Relaxed surfaces of Tb5As4S (I4/m)

Miller indices refer to the conventional cell with roughly a = 9.2 Å, c = 5.8 Å. A slab's termination, or an adsorbate's site, needn't be the most stable one. Unless it was free, the lattice is the bulk crystal's, which may come from another functional.

A (001) slab (16 As, 4 S and 20 Tb atoms), relaxed in r2SCAN:
40
Lattice="9.1401 0 0 0 9.1401 0 0 0 24.0474" pbc="T T F"
As 6.398 0.92 7.586
As 0.92 2.742 7.586
As 8.22 6.398 7.586
As 2.742 8.22 7.586
S 4.57 4.57 7.74
Tb 0 0 7.83
Tb 3.652 1.82 7.82
Tb 7.32 3.652 7.82
Tb 1.82 5.488 7.82
Tb 5.488 7.32 7.82
S 0 0 10.575
Tb 6.395 0.918 10.566
As 3.655 1.833 10.601
Tb 0.918 2.745 10.566
As 7.307 3.655 10.601
Tb 4.57 4.57 10.602
As 1.833 5.485 10.601
Tb 8.222 6.395 10.566
As 5.485 7.307 10.601
Tb 2.745 8.222 10.566
Tb 0 0 13.446
As 6.403 0.915 13.446
As 0.915 2.737 13.446
As 8.225 6.403 13.446
As 2.737 8.225 13.446
Tb 3.652 1.825 13.481
Tb 7.315 3.652 13.481
S 4.57 4.57 13.472
Tb 1.825 5.488 13.481
Tb 5.488 7.315 13.481
Tb 6.39 0.918 16.228
Tb 0.918 2.75 16.228
Tb 4.57 4.57 16.217
Tb 8.222 6.39 16.228
Tb 2.75 8.222 16.228
S 0 0 16.307
As 3.65 1.828 16.461
As 7.312 3.65 16.461
As 1.828 5.491 16.461
As 5.491 7.312 16.461

A (310) slab (16 As, 4 S and 20 Tb atoms), relaxed in r2SCAN:
40
Lattice="5.7782 0 0 2.8891 14.4518 0 0 0 24.075" pbc="T T F"
As 5.778 0.027 7.573
As 5.778 5.738 7.587
As 2.889 8.673 7.608
As 5.778 11.574 7.628
S 2.889 2.893 7.743
Tb 2.889 5.792 7.837
Tb 5.778 8.67 7.804
Tb 2.889 11.558 7.845
Tb 5.778 14.443 7.817
Tb 5.778 2.893 7.861
Tb 0 0 10.571
Tb 2.889 2.896 10.612
As 5.778 2.889 10.622
As 2.889 5.783 10.626
Tb 5.778 5.784 10.592
Tb 2.889 8.668 10.577
As 5.778 8.681 10.611
S 2.889 11.565 10.592
Tb 5.778 11.557 10.573
As 5.778 14.438 10.59
As 5.778 11.559 13.449
As 0 0.001 13.454
As 2.889 2.904 13.485
Tb 5.778 2.891 13.504
Tb 2.889 5.785 13.502
S 5.778 5.777 13.483
As 2.889 8.661 13.464
Tb 5.778 8.675 13.498
Tb 2.889 11.559 13.483
Tb 5.778 14.447 13.463
Tb 5.778 5.785 16.23
Tb 5.778 11.55 16.239
Tb 2.889 14.45 16.214
Tb 2.889 2.899 16.258
Tb 2.889 8.672 16.271
S 5.778 14.449 16.332
As 2.889 5.768 16.447
As 5.778 2.863 16.502
As 5.778 8.669 16.468
As 2.889 11.604 16.488
